Relaxed structures: Ba3FeO4

One point defect at a time was put into Ba3FeO4: O vacancy (next to 1 Fe); Ar interstitial. The perfect cell has 32 atoms. Its lattice was held, and the atoms relaxed.

Ba3FeO4 (R-3c), spin-polarized, relaxed in HSE06:
{"group": "R-3c", "cell": {"a": 7.876, "c": 16.782}, "sites": [["Ba", "18e", 0, 0.4184, 0.25], ["Fe", "6a", 0, 0, 0.25], ["O", "6b", 0, 0, 0], ["O", "18e", 0, 0.2352, 0.75]]}

Ba3FeO4 (R-3c), spin-polarized, relaxed in PBEsol:
{"group": "R-3c", "cell": {"a": 7.78, "c": 16.637}, "sites": [["Ba", "18e", 0, 0.4166, 0.25], ["Fe", "6a", 0, 0, 0.25], ["O", "6b", 0, 0, 0], ["O", "18e", 0, 0.2348, 0.75]]}

Ba3FeO4 (R-3c), spin-polarized, relaxed in r2SCAN+rVV10:
{"group": "R-3c", "cell": {"a": 7.847, "c": 16.663}, "sites": [["Ba", "18e", 0, 0.4175, 0.25], ["Fe", "6a", 0, 0, 0.25], ["O", "6b", 0, 0, 0], ["O", "18e", 0, 0.2347, 0.75]]}

A neutral O vacancy (next to 1 Fe) in Ba3FeO4 (R-3c), 32-atom cell, spin-polarized, relaxed in HSE06:
31
Lattice="-3.9379 6.8207 0 3.9379 6.8207 0 -3.9379 2.2736 -11.1879" pbc="T T T"
Ba -3.309 4.521 -9.778
Ba -6.252 7.419 -9.77
Ba -2.277 8.499 -9.839
O -4.877 9.773 -9.771
Fe -3.93 11.365 -9.784
O -2.077 11.363 -9.759
O -4.885 12.955 -9.847
O -3.916 6.915 -8.345
O -3.185 4.011 -6.968
Ba -1.626 6.202 -7.019
O 0.753 7.357 -7.016
Ba -4.594 9.094 -6.992
Fe 0.304 9.094 -6.992
Ba -1.626 11.986 -6.966
O -3.916 11.274 -5.64
Ba -2.314 3.949 -4.215
Fe -3.93 6.824 -4.201
O -2.077 6.825 -4.226
Ba 0.629 6.847 -4.207
O -4.877 8.416 -4.214
Ba -2.277 9.689 -4.146
O -0.947 12.055 -4.138
O 0.015 9.084 -2.777
O 0.919 2.938 -1.454
O -1.85 4.547 -1.398
Fe 0.002 4.547 -1.398
Ba -1.64 7.394 -1.385
Ba 2.298 8.521 -1.412
Ba -0.627 11.368 -1.398
O 0.919 6.157 -1.343
O -3.923 6.831 -0.02

A neutral O vacancy (next to 1 Fe) in Ba3FeO4 (R-3c), 32-atom cell, spin-polarized, relaxed in PBEsol:
31
Lattice="-3.8901 6.7378 0 3.8901 6.7378 0 -3.8901 2.2459 -11.0911" pbc="T T T"
Ba -2.283 8.406 -9.773
O -4.829 12.794 -9.755
Ba -3.252 4.452 -9.688
Ba -6.204 7.319 -9.681
O -4.816 9.65 -9.722
Fe -3.882 11.224 -9.695
O -2.054 11.212 -9.633
O -3.845 6.853 -8.237
Ba -1.589 6.123 -6.96
O 0.76 7.273 -6.954
O -3.13 3.956 -6.91
Ba -4.58 8.984 -6.932
Fe 0.334 8.984 -6.932
Ba -1.589 11.845 -6.904
O -3.845 11.114 -5.627
Ba -2.314 3.91 -4.183
Fe -3.882 6.743 -4.169
O -2.054 6.755 -4.231
Ba 0.638 6.777 -4.176
O -4.816 8.317 -4.142
Ba -2.284 9.562 -4.091
O -0.939 11.911 -4.109
O 0.01 8.976 -2.764
O 0.91 2.906 -1.432
O -1.826 4.492 -1.386
Fe 0 4.492 -1.386
Ba -1.613 7.289 -1.377
Ba 2.277 8.433 -1.396
Ba -0.635 11.23 -1.386
O 0.91 6.077 -1.341
O -3.88 6.745 -0.009

A neutral O vacancy (next to 1 Fe) in Ba3FeO4 (R-3c), 32-atom cell, spin-polarized, relaxed in r2SCAN:
31
Lattice="-3.9381 6.8209 0 3.9381 6.8209 0 -3.9381 2.2736 -11.2048" pbc="T T T"
Ba -2.289 8.504 -9.855
O -4.883 12.948 -9.853
Ba -3.301 4.52 -9.792
Ba -6.26 7.411 -9.785
O -4.868 9.776 -9.798
Fe -3.932 11.365 -9.8
O -2.087 11.364 -9.772
O -3.915 6.911 -8.351
O -3.167 3.996 -6.98
Ba -1.62 6.211 -7.029
O 0.771 7.373 -7.026
Ba -4.612 9.095 -7.003
Fe 0.301 9.095 -7.003
Ba -1.62 11.978 -6.977
O -3.915 11.278 -5.655
Ba -2.322 3.957 -4.221
Fe -3.932 6.825 -4.206
O -2.087 6.825 -4.234
Ba 0.637 6.848 -4.214
O -4.868 8.413 -4.208
Ba -2.289 9.685 -4.151
O -0.945 12.062 -4.153
O 0.012 9.087 -2.788
O 0.918 2.947 -1.443
O -1.842 4.547 -1.401
Fe 0.001 4.547 -1.401
O 0.918 6.148 -1.358
Ba -1.638 7.388 -1.39
Ba 2.301 8.527 -1.411
Ba -0.636 11.368 -1.401
O -3.927 6.829 -0.013

A neutral O vacancy (next to 1 Fe) in Ba3FeO4 (R-3c), 32-atom cell, spin-polarized, relaxed in r2SCAN+rVV10:
31
Lattice="-3.9236 6.7959 0 3.9236 6.7959 0 -3.9236 2.2653 -11.1084" pbc="T T T"
Ba -2.274 8.478 -9.76
O -4.868 12.904 -9.766
Ba -3.287 4.51 -9.71
Ba -6.234 7.381 -9.705
O -4.85 9.736 -9.711
Fe -3.918 11.323 -9.715
O -2.076 11.322 -9.691
O -3.904 6.88 -8.282
Ba -1.617 6.19 -6.966
O 0.769 7.344 -6.97
O -3.155 3.982 -6.915
Ba -4.603 9.061 -6.943
Fe 0.291 9.061 -6.943
Ba -1.617 11.932 -6.919
O -3.904 11.243 -5.603
Ba -2.31 3.946 -4.181
Fe -3.918 6.799 -4.171
O -2.076 6.8 -4.194
Ba 0.637 6.817 -4.175
O -4.85 8.387 -4.175
Ba -2.274 9.644 -4.125
O -0.944 12.014 -4.12
O 0.01 9.053 -2.762
O 0.917 2.932 -1.428
O -1.838 4.531 -1.389
Fe 0.003 4.531 -1.389
Ba -1.631 7.361 -1.378
Ba 2.292 8.496 -1.399
Ba -0.636 11.327 -1.389
O 0.917 6.129 -1.349
O -3.913 6.804 -0.015

A neutral Ar interstitial in Ba3FeO4 (R-3c), 32-atom cell, spin-polarized, relaxed in HSE06:
33
Lattice="-3.9379 6.8207 0 3.9379 6.8207 0 -3.9379 2.2736 -11.1879" pbc="T T T"
Ba -3.31 4.548 -9.822
Ba -6.231 7.369 -9.822
Ba -2.328 8.488 -9.822
O -4.816 9.707 -9.82
Fe -3.956 11.349 -9.762
O -2.104 11.425 -9.82
O -4.948 12.915 -9.82
O -3.956 6.802 -8.315
Fe -0.018 9.075 -7.538
O -2.963 3.833 -7.313
O 0.853 7.425 -7.312
O -1.883 9.146 -7.312
Ba -1.66 6.253 -7.039
Ba -4.63 9.065 -7.039
Ba -1.641 11.908 -7.039
O -0.018 4.528 -5.397
Ar -0.018 9.076 -5.016
Fe -3.956 6.802 -4.196
O -2.102 6.861 -4.168
O -4.934 8.379 -4.168
O -0.894 11.987 -4.168
Ba -2.145 4.187 -3.968
Ba 0.75 6.541 -3.968
Ba -2.598 9.678 -3.968
O -0.018 9.075 -2.303
O 0.832 2.906 -1.408
O -1.848 4.604 -1.408
O 0.962 6.075 -1.408
Fe -0.018 4.528 -1.325
Ba -1.654 7.413 -1.304
Ba 2.239 8.49 -1.304
Ba -0.64 11.323 -1.304
O 3.92 6.802 0

A neutral Ar interstitial in Ba3FeO4 (R-3c), 32-atom cell, spin-polarized, relaxed in PBEsol:
33
Lattice="-3.8901 6.7378 0 3.8901 6.7378 0 -3.8901 2.2459 -11.0911" pbc="T T T"
Ba -3.259 4.489 -9.739
Ba -6.163 7.272 -9.739
Ba -2.301 8.396 -9.739
O -4.782 9.608 -9.72
Fe -3.908 11.211 -9.67
O -2.082 11.256 -9.72
O -4.859 12.769 -9.72
O -3.908 6.719 -8.265
Fe -0.017 8.965 -7.492
O -2.94 3.782 -7.227
O 0.846 7.351 -7.228
O -1.847 9.025 -7.229
Ba -1.631 6.183 -6.97
Ba -4.581 8.959 -6.97
Ba -1.621 11.754 -6.969
O -0.018 4.473 -5.373
Ar -0.02 8.964 -5.006
Fe -3.908 6.719 -4.165
O -2.079 6.791 -4.127
O -4.886 8.267 -4.127
O -0.87 11.837 -4.127
Ba -2.127 4.136 -3.928
Ba 0.745 6.467 -3.926
Ba -2.563 9.554 -3.926
O -0.018 8.965 -2.342
O 0.844 2.881 -1.373
O -1.828 4.523 -1.376
O 0.93 6.015 -1.374
Fe -0.018 4.473 -1.315
Ba -1.628 7.307 -1.298
Ba 2.223 8.4 -1.298
Ba -0.649 11.188 -1.298
O -0.018 13.457 -0.056

A neutral Ar interstitial in Ba3FeO4 (R-3c), 32-atom cell, spin-polarized, relaxed in r2SCAN:
33
Lattice="-3.9381 6.8209 0 3.9381 6.8209 0 -3.9381 2.2736 -11.2048" pbc="T T T"
Ba -3.305 4.545 -9.837
Ba -6.236 7.367 -9.837
Ba -2.327 8.494 -9.837
O -4.83 9.726 -9.826
Fe -3.956 11.349 -9.768
O -2.113 11.404 -9.826
O -4.925 12.918 -9.826
O -3.956 6.802 -8.349
Fe -0.018 9.076 -7.556
O -2.979 3.828 -7.3
O 0.856 7.443 -7.301
O -1.869 9.136 -7.302
Ba -1.655 6.254 -7.041
Ba -4.631 9.069 -7.041
Ba -1.643 11.905 -7.041
O -0.018 4.528 -5.421
Ar -0.019 9.075 -5.053
Fe -3.956 6.802 -4.206
O -2.11 6.869 -4.172
O -4.938 8.368 -4.172
O -0.884 11.99 -4.172
Ba -2.151 4.182 -3.973
Ba 0.748 6.548 -3.972
Ba -2.591 9.676 -3.972
O -0.018 9.076 -2.354
O 0.845 2.92 -1.394
O -1.843 4.585 -1.395
O 0.943 6.08 -1.394
Fe -0.018 4.528 -1.326
Ba -1.652 7.405 -1.312
Ba 2.246 8.496 -1.312
Ba -0.648 11.326 -1.312
O -0.018 13.623 -0.049

A neutral Ar interstitial in Ba3FeO4 (R-3c), 32-atom cell, spin-polarized, relaxed in r2SCAN+rVV10:
33
Lattice="-3.9236 6.7959 0 3.9236 6.7959 0 -3.9236 2.2653 -11.1084" pbc="T T T"
Ba -3.292 4.531 -9.753
Ba -6.211 7.337 -9.754
Ba -2.321 8.463 -9.754
O -4.82 9.69 -9.736
Fe -3.942 11.308 -9.68
O -2.101 11.356 -9.736
O -4.904 12.878 -9.736
O -3.941 6.777 -8.286
Fe -0.017 9.043 -7.492
O -2.965 3.818 -7.22
O 0.855 7.413 -7.223
O -1.865 9.103 -7.224
Ba -1.648 6.232 -6.975
Ba -4.615 9.036 -6.976
Ba -1.637 11.86 -6.975
O -0.018 4.512 -5.39
Ar -0.02 9.041 -5.009
Fe -3.942 6.777 -4.17
O -2.097 6.848 -4.14
O -4.926 8.34 -4.139
O -0.88 11.94 -4.139
Ba -2.145 4.162 -3.949
Ba 0.742 6.526 -3.946
Ba -2.578 9.642 -3.946
O -0.019 9.042 -2.341
O 0.848 2.908 -1.378
O -1.84 4.563 -1.381
O 0.937 6.064 -1.379
Fe -0.018 4.511 -1.312
Ba -1.647 7.374 -1.305
Ba 2.24 8.466 -1.304
Ba -0.648 11.287 -1.304
O -0.018 13.573 -0.055
